Relaxed structures from a DFT study of these cases:
- atomic C on the Si-terminated C54-TiSi2(111) surface; axes a < b < c, 1.5 C atoms/nm²
- subsurface interstitial C under the Si-terminated C54-TiSi2(111) surface; axes a < b < c, 1.5 C atoms/nm²
- inward diffusion of C at the Si-terminated C54-TiSi2(111) surface; axes a < b < c, 1.5 C atoms/nm²
- outward diffusion of C at the Si-terminated C54-TiSi2(111) surface; axes a < b < c, 1.5 C atoms/nm²
- the transition state for diffusion of C into the Si-terminated C54-TiSi2(111) surface; axes a < b < c, 1.5 C atoms/nm²

They can include metastable forms, forms that only their symmetry keeps from distorting, and reference structures, such as a clean host or a free molecule. Many lattices were held, and may come from another functional. Learned potentials proposed many of the starting structures, and made any amorphous part.

A slab (1 C, 36 Si and 18 Ti atoms), relaxed in rev-vdW-DF2 with the first 15 atoms held:
55
Lattice="7.6399 0 0 -3.5942 8.9087 0 0 0 24.4" pbc="T T F"
Si 1.923 2.756 5.5
Si -1.822 5.725 5.5
Si 2.073 8.695 5.5
Si 4.988 2.775 6.434
Si 1.243 5.744 6.434
Si -2.502 8.714 6.434
Ti 3.425 0.784 6.756
Ti -0.319 3.754 6.756
Ti 3.576 6.724 6.756
Ti 6.49 0.804 7.689
Ti 2.746 3.773 7.689
Ti -0.999 6.743 7.689
Si 1.183 1.783 8.011
Si 5.079 4.752 8.011
Si 1.334 7.722 8.011
Si 4.26 1.829 8.928
Si 0.514 4.796 8.929
Si 4.409 7.76 8.932
Si -1.105 2.862 9.212
Si 2.79 5.824 9.216
Si -0.956 8.798 9.21
Si 1.94 2.87 10.147
Si -1.798 5.826 10.136
Si 2.097 8.791 10.14
Ti 0.385 0.867 10.498
Ti 4.284 3.83 10.515
Ti 0.546 6.798 10.509
Ti 3.431 0.927 11.413
Ti -0.302 3.879 11.423
Ti 3.596 6.831 11.414
Si 5.787 1.836 11.727
Si -1.695 7.78 11.71
Si 2.038 4.837 11.754
Si 1.226 1.906 12.701
Si 5.136 4.882 12.71
Si 1.407 7.854 12.671
Si 3.514 2.925 13.011
Si -0.223 5.921 12.975
Si 3.662 8.861 12.959
Si 2.687 0.012 13.721
Si -1.081 2.962 13.755
Si 2.916 5.902 13.879
Ti 5.025 0.944 14.334
Ti -2.408 6.933 14.288
Ti 1.241 3.931 14.418
Ti 0.452 0.955 15.118
Ti 4.356 3.974 15.17
Ti 0.618 6.973 15.15
Si 2.973 7.833 15.446
Si 2.76 2.092 15.5
Si -1.055 5.081 15.665
Si 6.427 2.598 16.085
C 0.694 5.134 16.128
Si -1.004 8.673 16.085
Si 2.473 5.413 16.385

A slab (1 C, 36 Si and 18 Ti atoms), relaxed in rev-vdW-DF2 with the first 15 atoms held:
55
Lattice="7.6399 0 0 -3.5942 8.9087 0 0 0 24.4" pbc="T T F"
Si 1.923 2.756 5.5
Si -1.822 5.725 5.5
Si 2.073 8.695 5.5
Si 4.988 2.775 6.434
Si 1.243 5.744 6.434
Si -2.502 8.714 6.434
Ti 3.425 0.784 6.756
Ti -0.319 3.754 6.756
Ti 3.576 6.724 6.756
Ti 6.49 0.804 7.689
Ti 2.746 3.773 7.689
Ti -0.999 6.743 7.689
Si 1.183 1.783 8.011
Si 5.079 4.752 8.011
Si 1.334 7.722 8.011
Si 4.259 1.819 8.929
Si 0.51 4.792 8.929
Si 4.411 7.768 8.927
Si -1.107 2.857 9.212
Si 2.786 5.832 9.204
Si -0.953 8.797 9.222
Si 1.948 2.85 10.146
Si -1.812 5.846 10.156
Si 2.092 8.806 10.151
Ti 0.393 0.862 10.508
Ti 4.283 3.831 10.491
Ti 0.531 6.804 10.499
Ti 3.436 0.895 11.441
Ti -0.306 3.877 11.412
Ti 3.585 6.858 11.409
Si 5.784 1.867 11.738
Si 2.039 4.819 11.7
Si -1.704 7.799 11.787
Si 1.227 1.92 12.711
Si 5.122 4.861 12.673
Si 1.355 7.838 12.696
Si 3.5 2.932 12.959
Si -0.272 5.909 12.971
Si 3.65 8.869 12.992
Si 2.822 5.961 13.709
Si -0.998 2.969 13.879
Si -0.958 8.864 14.018
Ti 5.028 0.983 14.248
Ti 1.287 4.008 14.266
Ti -2.507 6.844 14.313
Ti 0.419 1.008 15.15
Ti 4.347 3.901 15.146
Ti 0.59 6.911 15.144
Si 2.597 2.174 15.525
Si -0.97 4.875 15.471
Si 2.925 8.012 15.501
Si 2.753 5.661 16.051
C 4.365 1.934 16.181
Si 6.191 2.394 16.344
Si 3.709 0.171 16.453

A slab (1 C, 36 Si and 18 Ti atoms), relaxed in rev-vdW-DF2 with the first 15 atoms held:
55
Lattice="7.6399 0 0 -3.5942 8.9087 0 0 0 24.4" pbc="T T F"
Si 1.923 2.756 5.5
Si -1.822 5.725 5.5
Si 2.073 8.695 5.5
Si 4.988 2.775 6.434
Si 1.243 5.744 6.434
Si -2.502 8.714 6.434
Ti 3.425 0.784 6.756
Ti -0.319 3.754 6.756
Ti 3.576 6.724 6.756
Ti 6.49 0.804 7.689
Ti 2.746 3.773 7.689
Ti -0.999 6.743 7.689
Si 1.183 1.783 8.011
Si 5.079 4.752 8.011
Si 1.334 7.722 8.011
Si 4.26 1.828 8.927
Si 0.512 4.792 8.929
Si 4.407 7.77 8.931
Si -1.107 2.853 9.215
Si 2.786 5.831 9.21
Si -0.954 8.8 9.213
Si 1.952 2.853 10.14
Si -1.798 5.817 10.139
Si 2.09 8.809 10.153
Ti 0.388 0.869 10.509
Ti 4.285 3.839 10.499
Ti 0.532 6.801 10.501
Ti 3.442 0.898 11.434
Ti -0.31 3.869 11.406
Ti 3.58 6.85 11.423
Si 5.792 1.874 11.75
Si 2.031 4.812 11.705
Si -1.71 7.771 11.706
Si 1.243 1.938 12.688
Si 5.131 4.889 12.687
Si 1.385 7.822 12.714
Si 3.535 2.931 12.983
Si -0.24 5.877 12.966
Si 3.652 8.884 12.989
Si 2.848 5.899 13.721
Si -0.942 8.876 13.727
Si -1.044 2.954 13.909
Ti 5.013 0.944 14.329
Ti 1.308 3.946 14.312
Ti -2.491 6.927 14.392
Ti 0.459 1.035 15.147
Ti 4.336 4.034 15.138
Ti 0.594 6.876 15.118
Si -0.936 4.916 15.391
Si 2.79 2.126 15.567
Si 2.882 8.034 15.553
Si 2.717 5.694 16.112
Si -0.925 8.689 16.083
C 6.339 0.851 16.183
Si 5.493 2.374 16.527

A slab (1 C, 36 Si and 18 Ti atoms), relaxed in rev-vdW-DF2 with the first 15 atoms held:
55
Lattice="7.6399 0 0 -3.5942 8.9087 0 0 0 24.4" pbc="T T F"
Si 1.923 2.756 5.5
Si -1.822 5.725 5.5
Si 2.073 8.695 5.5
Si 4.988 2.775 6.434
Si 1.243 5.744 6.434
Si -2.502 8.714 6.434
Ti 3.425 0.784 6.756
Ti -0.319 3.754 6.756
Ti 3.576 6.724 6.756
Ti 6.49 0.804 7.689
Ti 2.746 3.773 7.689
Ti -0.999 6.743 7.689
Si 1.183 1.783 8.011
Si 5.079 4.752 8.011
Si 1.334 7.722 8.011
Si 4.266 1.836 8.922
Si 0.515 4.781 8.915
Si 4.409 7.779 8.932
Si -1.105 2.853 9.211
Si 2.798 5.841 9.223
Si -0.952 8.806 9.206
Si 1.958 2.863 10.129
Si -1.813 5.834 10.142
Si 2.097 8.798 10.137
Ti 0.395 0.866 10.541
Ti 4.293 3.84 10.514
Ti 0.526 6.778 10.455
Ti 3.447 0.939 11.42
Ti -0.312 3.871 11.412
Ti 3.571 6.882 11.484
Si 5.82 1.802 11.746
Si 2.017 4.842 11.686
Si -1.708 7.794 11.724
Si 1.08 7.877 12.56
Si 1.358 2.048 12.687
Si 5.168 4.903 12.692
Si 7.426 0.165 13.011
Si 3.606 2.954 13.025
Si -0.21 5.857 13
C 2.636 7.664 13.623
Si 2.666 0.08 13.761
Si -1.041 2.984 13.761
Si 2.901 5.728 13.768
Ti 5.109 0.948 14.326
Ti -2.467 6.967 14.314
Ti 1.293 3.953 14.395
Ti 0.781 7.033 15.031
Ti 0.648 1.154 15.174
Ti 4.484 4.064 15.158
Si 2.957 2.167 15.539
Si -0.881 5.232 15.53
Si 3.095 8.113 15.542
Si -0.95 2.895 16.122
Si -0.799 8.711 16.103
Si 2.881 5.742 16.18

A slab (1 C, 36 Si and 18 Ti atoms), relaxed in rev-vdW-DF2 with the first 15 atoms held:
55
Lattice="7.6399 0 0 -3.5942 8.9087 0 0 0 24.4" pbc="T T F"
Si 1.923 2.756 5.5
Si -1.822 5.725 5.5
Si 2.073 8.695 5.5
Si 4.988 2.775 6.434
Si 1.243 5.744 6.434
Si -2.502 8.714 6.434
Ti 3.425 0.784 6.756
Ti -0.319 3.754 6.756
Ti 3.576 6.724 6.756
Ti 6.49 0.804 7.689
Ti 2.746 3.773 7.689
Ti -0.999 6.743 7.689
Si 1.183 1.783 8.011
Si 5.079 4.752 8.011
Si 1.334 7.722 8.011
Si 4.259 1.848 8.938
Si 0.52 4.782 8.921
Si 4.404 7.776 8.921
Si -1.098 2.849 9.22
Si 2.809 5.828 9.21
Si -0.935 8.82 9.185
Si 1.933 2.838 10.142
Si -1.761 5.793 10.142
Si 2.096 8.824 10.142
Ti 0.587 6.804 10.45
Ti 0.39 0.836 10.57
Ti 4.281 3.841 10.566
Ti 3.385 0.917 11.446
Ti -0.348 3.862 11.43
Ti 3.564 6.872 11.422
Si -1.623 7.739 11.57
Si 2.069 4.772 11.685
Si 5.735 1.85 11.761
Si 1.356 7.919 12.648
Si 1.169 1.927 12.767
Si 0.019 5.863 12.829
Si 5.116 5.01 12.875
Si 3.435 2.941 13.023
Si 3.578 8.872 13.059
C -1.46 6.912 13.375
Si -1.179 2.996 13.809
Si 2.782 5.939 13.75
Si -1.098 8.857 13.788
Ti 4.877 0.967 14.358
Ti 1.169 3.983 14.379
Ti -2.704 6.919 14.951
Ti 0.414 6.958 15.048
Ti 0.368 0.988 15.196
Ti 4.257 4.025 15.179
Si 2.676 2.169 15.575
Si -1.039 4.985 15.637
Si 2.687 8.097 15.609
Si 2.568 5.742 16.11
Si 6.391 2.672 16.175
Si -1.002 8.774 16.172

A slab (1 C, 36 Si and 18 Ti atoms), relaxed in rev-vdW-DF2 with the first 15 atoms held:
55
Lattice="7.6399 0 0 -3.5942 8.9087 0 0 0 24.4" pbc="T T F"
Si 1.923 2.756 5.5
Si -1.822 5.725 5.5
Si 2.073 8.695 5.5
Si 4.988 2.775 6.434
Si 1.243 5.744 6.434
Si -2.502 8.714 6.434
Ti 3.425 0.784 6.756
Ti -0.319 3.754 6.756
Ti 3.576 6.724 6.756
Ti 6.49 0.804 7.689
Ti 2.746 3.773 7.689
Ti -0.999 6.743 7.689
Si 1.183 1.783 8.011
Si 5.079 4.752 8.011
Si 1.334 7.722 8.011
Si 4.26 1.83 8.927
Si 0.518 4.799 8.925
Si 4.411 7.772 8.929
Si -1.101 2.862 9.211
Si 2.797 5.835 9.208
Si -0.954 8.803 9.212
Si 1.95 2.853 10.134
Si -1.801 5.819 10.139
Si 2.096 8.801 10.142
Ti 0.387 0.867 10.518
Ti 4.291 3.834 10.508
Ti 0.53 6.809 10.5
Ti 3.448 0.896 11.431
Ti -0.31 3.867 11.416
Ti 3.584 6.867 11.424
Si 5.778 1.836 11.732
Si 2.038 4.823 11.669
Si -1.711 7.786 11.721
Si 1.258 1.92 12.681
Si 5.121 4.896 12.693
Si 1.405 7.852 12.705
Si 3.525 2.95 12.942
Si -0.257 5.92 12.951
Si 3.698 8.894 13.067
Si 2.845 5.916 13.708
Si -0.913 8.854 13.742
Si -1.013 2.913 13.785
Ti 4.992 0.962 14.329
Ti 1.279 3.988 14.256
Ti -2.49 6.901 14.361
Ti 0.682 6.878 15.1
Ti 0.763 1.231 15.227
Ti 4.197 3.855 15.192
C 2.373 2.744 15.429
Si -0.987 4.981 15.416
Si 3.011 8.21 15.5
Si 6.386 2.641 16.145
Si 2.935 5.899 16.074
Si -0.924 8.488 16.091
Si 3.36 1.792 16.628

A slab (1 C, 36 Si and 18 Ti atoms), relaxed in rev-vdW-DF2 with the first 15 atoms held:
55
Lattice="7.6399 0 0 -3.5942 8.9087 0 0 0 24.4" pbc="T T F"
Si 1.923 2.756 5.5
Si -1.822 5.725 5.5
Si 2.073 8.695 5.5
Si 4.988 2.775 6.434
Si 1.243 5.744 6.434
Si -2.502 8.714 6.434
Ti 3.425 0.784 6.756
Ti -0.319 3.754 6.756
Ti 3.576 6.724 6.756
Ti 6.49 0.804 7.689
Ti 2.746 3.773 7.689
Ti -0.999 6.743 7.689
Si 1.183 1.783 8.011
Si 5.079 4.752 8.011
Si 1.334 7.722 8.011
Si 4.255 1.84 8.926
Si 0.523 4.779 8.914
Si 4.42 7.782 8.921
Si -1.107 2.867 9.21
Si 2.793 5.837 9.212
Si -0.953 8.81 9.229
Si 1.947 2.869 10.139
Si -1.819 5.82 10.136
Si 2.095 8.798 10.134
Ti 0.508 6.774 10.432
Ti 0.397 0.873 10.525
Ti 4.279 3.838 10.528
Ti -0.293 3.905 11.418
Ti 3.598 6.888 11.423
Ti 3.486 0.898 11.493
Si 5.829 1.92 11.639
Si 2.073 4.804 11.741
Si -1.702 7.778 11.708
Si 1.472 7.636 12.524
Si 1.289 1.97 12.722
Si 5.153 4.936 12.699
Si 3.529 3.051 13.038
Si -0.242 5.912 12.98
Si 3.762 8.895 13.027
C 4.33 0.073 13.471
Si -1.049 2.992 13.736
Si 2.509 0.032 13.782
Si 2.855 5.995 13.781
Ti 1.286 4.017 14.374
Ti -2.452 6.935 14.374
Ti 5.136 1.19 14.912
Ti 0.706 7.232 15.004
Ti 0.564 1.121 15.168
Ti 4.459 4.135 15.165
Si -0.827 5.298 15.529
Si 2.812 2.311 15.624
Si 3.06 8.118 15.595
Si -0.892 3.017 16.107
Si 2.778 5.804 16.143
Si -0.947 8.869 16.204

A slab (1 C, 36 Si and 18 Ti atoms), relaxed in rev-vdW-DF2 with the first 15 atoms held:
55
Lattice="7.6399 0 0 -3.5942 8.9087 0 0 0 24.4" pbc="T T F"
Si 1.923 2.756 5.5
Si -1.822 5.725 5.5
Si 2.073 8.695 5.5
Si 4.988 2.775 6.434
Si 1.243 5.744 6.434
Si -2.502 8.714 6.434
Ti 3.425 0.784 6.756
Ti -0.319 3.754 6.756
Ti 3.576 6.724 6.756
Ti 6.49 0.804 7.689
Ti 2.746 3.773 7.689
Ti -0.999 6.743 7.689
Si 1.183 1.783 8.011
Si 5.079 4.752 8.011
Si 1.334 7.722 8.011
Si 4.266 1.849 8.942
Si 0.52 4.809 8.912
Si 4.413 7.759 8.93
Si -1.098 2.859 9.22
Si 2.813 5.828 9.201
Si -0.955 8.798 9.192
Si 1.957 2.82 10.144
Si -1.788 5.838 10.14
Si 2.103 8.802 10.14
Ti 0.389 0.847 10.502
Ti 0.558 6.811 10.514
Ti 4.274 3.858 10.595
Ti 3.441 0.901 11.377
Ti -0.345 3.893 11.427
Ti 3.622 6.833 11.443
Si 1.94 4.809 11.54
Si 5.793 1.824 11.749
Si -1.677 7.793 11.724
Si 1.183 1.946 12.655
Si 1.462 7.879 12.69
C 3.391 4.554 12.801
Si 5.328 5.09 12.76
Si -0.054 5.965 12.989
Si 3.719 8.898 13.03
Si 3.45 2.646 13.108
Si 2.786 0.006 13.71
Si -1.076 3.042 13.749
Si 2.997 6.18 13.889
Ti 1.356 3.985 14.265
Ti 5.094 0.993 14.378
Ti -2.325 7.056 14.496
Ti 4.4 4.112 15.018
Ti 0.754 7.001 15.136
Ti 0.558 1.113 15.16
Si -0.858 5.115 15.499
Si 2.854 2.269 15.644
Si 3.04 8.145 15.605
Si -1.091 2.806 16.105
Si -0.806 8.82 16.059
Si 2.868 5.736 16.206

A slab (1 C, 36 Si and 18 Ti atoms), relaxed in rev-vdW-DF2 with the first 15 atoms held:
55
Lattice="7.6399 0 0 -3.5942 8.9087 0 0 0 24.4" pbc="T T F"
Si 1.923 2.756 5.5
Si -1.822 5.725 5.5
Si 2.073 8.695 5.5
Si 4.988 2.775 6.434
Si 1.243 5.744 6.434
Si -2.502 8.714 6.434
Ti 3.425 0.784 6.756
Ti -0.319 3.754 6.756
Ti 3.576 6.724 6.756
Ti 6.49 0.804 7.689
Ti 2.746 3.773 7.689
Ti -0.999 6.743 7.689
Si 1.183 1.783 8.011
Si 5.079 4.752 8.011
Si 1.334 7.722 8.011
Si 4.273 1.824 8.935
Si 0.516 4.8 8.916
Si 4.415 7.786 8.94
Si -1.091 2.849 9.217
Si 2.793 5.843 9.176
Si -0.946 8.805 9.227
Si 1.97 2.878 10.098
Si -1.795 5.817 10.101
Si 2.125 8.802 10.146
Ti 4.305 3.83 10.521
Ti 0.542 6.807 10.506
Ti 0.461 0.85 10.64
Ti -0.324 3.942 11.399
Ti 3.59 6.802 11.388
Ti 3.389 0.94 11.452
Si 2.033 4.88 11.66
Si -1.707 7.675 11.748
Si 5.826 1.818 11.754
Si 1.369 2.511 12.598
Si 5.171 4.905 12.708
Si 1.356 7.816 12.696
C 1.28 0.705 12.838
Si 3.607 8.743 12.964
Si 3.672 2.95 13.082
Si -0.187 5.901 13.075
Si -0.979 3.029 13.74
Si 2.89 5.954 13.741
Si -0.77 8.886 13.812
Ti 5.128 0.995 14.319
Ti -2.394 6.871 14.4
Ti 1.383 4.056 14.553
Ti 0.633 1.085 14.94
Ti 4.508 4.057 15.179
Ti 0.729 7.04 15.168
Si 2.922 2.142 15.488
Si 3.073 8.137 15.504
Si -0.85 5.166 15.595
Si -0.928 2.804 16.08
Si 2.933 5.827 16.105
Si -0.998 8.712 16.145

A slab (1 C, 36 Si and 18 Ti atoms), relaxed in rev-vdW-DF2 with the first 15 atoms held:
55
Lattice="7.6399 0 0 -3.5942 8.9087 0 0 0 24.4" pbc="T T F"
Si 1.923 2.756 5.5
Si -1.822 5.725 5.5
Si 2.073 8.695 5.5
Si 4.988 2.775 6.434
Si 1.243 5.744 6.434
Si -2.502 8.714 6.434
Ti 3.425 0.784 6.756
Ti -0.319 3.754 6.756
Ti 3.576 6.724 6.756
Ti 6.49 0.804 7.689
Ti 2.746 3.773 7.689
Ti -0.999 6.743 7.689
Si 1.183 1.783 8.011
Si 5.079 4.752 8.011
Si 1.334 7.722 8.011
Si 4.278 1.817 8.907
Si 0.524 4.823 8.935
Si 4.445 7.775 8.932
Si -1.096 2.869 9.213
Si 2.79 5.851 9.222
Si -0.936 8.813 9.214
Si 1.925 2.882 10.134
Si -1.852 5.797 10.088
Si 2.122 8.805 10.141
Ti 0.417 0.869 10.508
Ti 4.256 3.798 10.469
Ti 0.527 6.813 10.589
Ti 3.512 0.977 11.404
Ti -0.311 4.004 11.415
Ti 3.658 6.886 11.426
Si 5.862 1.881 11.722
Si 2.103 4.833 11.725
Si -1.671 8.058 11.81
C -1.321 6.186 12.062
Si 5.075 4.793 12.647
Si 1.252 1.99 12.685
Si 1.486 7.99 12.721
Si 7.333 0.04 13.008
Si 3.495 2.907 13.041
Si 0.199 5.967 13.155
Si -0.996 3.102 13.73
Si 2.87 0.092 13.831
Si 2.967 5.977 13.768
Ti -2.314 6.981 14.239
Ti 5.167 1.091 14.393
Ti 1.377 3.995 14.382
Ti 0.593 1.114 15.136
Ti 4.488 4.096 15.089
Ti 0.761 7.122 15.235
Si -0.849 5.227 15.55
Si 3.112 8.107 15.491
Si 2.915 2.2 15.553
Si -0.969 2.883 16.084
Si 2.886 5.771 16.135
Si -0.942 8.751 16.185

A slab (1 C, 36 Si and 18 Ti atoms), relaxed in rev-vdW-DF2 with the first 15 atoms held:
55
Lattice="7.6399 0 0 -3.5942 8.9087 0 0 0 24.4" pbc="T T F"
Si 1.923 2.756 5.5
Si -1.822 5.725 5.5
Si 2.073 8.695 5.5
Si 4.988 2.775 6.434
Si 1.243 5.744 6.434
Si -2.502 8.714 6.434
Ti 3.425 0.784 6.756
Ti -0.319 3.754 6.756
Ti 3.576 6.724 6.756
Ti 6.49 0.804 7.689
Ti 2.746 3.773 7.689
Ti -0.999 6.743 7.689
Si 1.183 1.783 8.011
Si 5.079 4.752 8.011
Si 1.334 7.722 8.011
Si 4.261 1.829 8.928
Si 0.516 4.794 8.928
Si 4.407 7.77 8.927
Si -1.107 2.858 9.215
Si 2.791 5.834 9.207
Si -0.951 8.805 9.205
Si 1.95 2.853 10.143
Si -1.797 5.817 10.141
Si 2.083 8.803 10.151
Ti 0.375 0.867 10.504
Ti 4.287 3.836 10.509
Ti 0.538 6.803 10.5
Ti 3.433 0.91 11.429
Ti -0.295 3.857 11.426
Ti 3.581 6.846 11.418
Si 2.037 4.807 11.708
Si -1.714 7.78 11.679
Si 5.775 1.867 11.756
Si 1.235 1.9 12.701
Si 5.148 4.88 12.686
Si 1.354 7.836 12.691
Si -0.207 5.896 12.92
Si 3.547 2.958 13.017
Si 3.617 8.903 12.973
Si -0.944 8.882 13.726
Si 2.869 5.902 13.765
Si -1.051 2.939 13.871
Ti 1.35 3.925 14.235
Ti 4.966 0.934 14.284
Ti -2.52 6.982 14.292
Ti 0.405 1.001 15.162
Ti 4.559 4.181 15.19
Ti 0.367 6.722 15.206
Si 2.835 2.147 15.435
Si 2.825 7.94 15.415
C -1.53 5.711 15.483
Si -0.492 4.296 15.938
Si 2.615 5.614 16.125
Si -0.924 8.765 16.096
Si 6.012 2.261 16.307

A slab (1 C, 36 Si and 18 Ti atoms), relaxed in rev-vdW-DF2 with the first 15 atoms held:
55
Lattice="7.6399 0 0 -3.5942 8.9087 0 0 0 24.4" pbc="T T F"
Si 1.923 2.756 5.5
Si -1.822 5.725 5.5
Si 2.073 8.695 5.5
Si 4.988 2.775 6.434
Si 1.243 5.744 6.434
Si -2.502 8.714 6.434
Ti 3.425 0.784 6.756
Ti -0.319 3.754 6.756
Ti 3.576 6.724 6.756
Ti 6.49 0.804 7.689
Ti 2.746 3.773 7.689
Ti -0.999 6.743 7.689
Si 1.183 1.783 8.011
Si 5.079 4.752 8.011
Si 1.334 7.722 8.011
Si 4.255 1.829 8.93
Si 0.517 4.789 8.933
Si 4.405 7.761 8.926
Si -1.11 2.858 9.209
Si 2.793 5.824 9.226
Si -0.959 8.8 9.202
Si -1.794 5.819 10.146
Si 1.939 2.881 10.155
Si 2.091 8.794 10.159
Ti 0.376 0.866 10.485
Ti 4.29 3.836 10.514
Ti 0.54 6.8 10.508
Ti 3.442 0.91 11.409
Ti -0.303 3.862 11.412
Ti 3.584 6.828 11.44
Si 5.779 1.856 11.745
Si -1.713 7.796 11.676
Si 2.042 4.83 11.792
Si 1.221 1.896 12.663
Si 5.111 4.869 12.723
Si 1.361 7.828 12.71
Si 3.504 2.93 12.995
Si -0.239 5.892 12.959
Si 3.622 8.869 12.974
Si -0.892 8.903 13.72
Si -1.065 2.961 13.812
Si 2.83 5.883 14.103
Ti 1.275 3.904 14.242
Ti -2.474 6.995 14.215
Ti 5.004 0.946 14.336
Ti 0.46 0.971 15.094
Ti 4.478 3.985 15.176
Ti 0.439 6.878 15.17
Si 2.775 2.16 15.449
Si 2.894 7.898 15.527
Si -0.612 4.603 15.826
C -1.783 5.994 15.924
Si -0.99 8.752 16.099
Si 6.313 2.389 16.205
Si 4.106 6.087 16.544

A slab (1 C, 36 Si and 18 Ti atoms), relaxed in rev-vdW-DF2 with the first 15 atoms held:
55
Lattice="7.6399 0 0 -3.5942 8.9087 0 0 0 24.4" pbc="T T F"
Si 1.923 2.756 5.5
Si -1.822 5.725 5.5
Si 2.073 8.695 5.5
Si 4.988 2.775 6.434
Si 1.243 5.744 6.434
Si -2.502 8.714 6.434
Ti 3.425 0.784 6.756
Ti -0.319 3.754 6.756
Ti 3.576 6.724 6.756
Ti 6.49 0.804 7.689
Ti 2.746 3.773 7.689
Ti -0.999 6.743 7.689
Si 1.183 1.783 8.011
Si 5.079 4.752 8.011
Si 1.334 7.722 8.011
Si 4.27 1.832 8.905
Si 0.524 4.811 8.921
Si 4.43 7.777 8.927
Si -1.083 2.89 9.163
Si 2.787 5.85 9.184
Si -0.929 8.807 9.242
Si 1.948 2.802 10.147
Si -1.785 5.824 10.133
Si 2.104 8.753 10.181
Ti 4.248 3.875 10.423
Ti 0.53 6.807 10.525
Ti 0.375 0.832 10.553
Ti -0.268 3.813 11.418
Ti 3.581 6.827 11.414
Ti 3.484 0.875 11.525
Si 5.74 1.953 11.489
Si 1.996 4.868 11.615
Si -1.704 7.723 11.749
Si 5.155 4.869 12.617
Si 1.278 1.761 12.767
Si 3.348 3.101 12.78
Si 1.372 7.736 12.798
Si -0.226 5.797 13.008
Si 3.656 8.733 13.082
C 4.789 1.926 13.277
Si -1.076 2.688 13.746
Si 2.852 5.817 13.74
Si -0.916 8.759 13.829
Ti 1.276 3.804 14.331
Ti -2.461 6.779 14.368
Ti 5.02 0.677 14.821
Ti 4.411 3.705 14.97
Ti 0.432 0.864 15.199
Ti 0.647 6.715 15.199
Si -1.018 4.897 15.493
Si 2.72 1.908 15.576
Si 3.041 7.732 15.646
Si 2.811 5.376 16.083
Si 6.505 2.6 16.156
Si -0.975 8.464 16.168

A slab (1 C, 36 Si and 18 Ti atoms), relaxed in rev-vdW-DF2 with the first 15 atoms held:
55
Lattice="7.6399 0 0 -3.5942 8.9087 0 0 0 24.4" pbc="T T F"
Si 1.923 2.756 5.5
Si -1.822 5.725 5.5
Si 2.073 8.695 5.5
Si 4.988 2.775 6.434
Si 1.243 5.744 6.434
Si -2.502 8.714 6.434
Ti 3.425 0.784 6.756
Ti -0.319 3.754 6.756
Ti 3.576 6.724 6.756
Ti 6.49 0.804 7.689
Ti 2.746 3.773 7.689
Ti -0.999 6.743 7.689
Si 1.183 1.783 8.011
Si 5.079 4.752 8.011
Si 1.334 7.722 8.011
Si 4.256 1.821 8.927
Si 0.508 4.81 8.921
Si 4.422 7.77 8.923
Si -1.103 2.86 9.198
Si 2.796 5.837 9.19
Si -0.946 8.808 9.24
Si 1.928 2.853 10.141
Si -1.812 5.835 10.147
Si 2.118 8.776 10.148
Ti 0.398 0.846 10.507
Ti 4.279 3.823 10.499
Ti 0.518 6.827 10.499
Ti -0.336 3.883 11.391
Ti 3.607 6.828 11.414
Ti 3.472 0.934 11.513
Si 1.942 4.914 11.616
Si 5.83 1.829 11.659
Si -1.676 7.791 11.78
Si 1.089 1.918 12.685
Si 5.161 4.805 12.727
Si 1.425 7.803 12.705
Si 3.254 3.191 12.766
Si -0.248 5.895 12.982
Si 3.722 8.777 13.01
Si -1.052 2.908 13.746
C 3.7 1.739 13.834
Si 2.855 5.891 13.753
Si -0.756 8.855 13.878
Ti 1.24 3.904 14.345
Ti -2.444 6.846 14.359
Ti 5.273 0.781 14.543
Ti 4.36 3.71 15.024
Ti 0.485 0.862 15.167
Ti 0.648 6.886 15.156
Si -0.968 4.953 15.462
Si 2.738 1.943 15.621
Si 3.039 7.796 15.644
Si 6.556 2.635 16.114
Si 2.846 5.47 16.091
Si -1.077 8.442 16.229
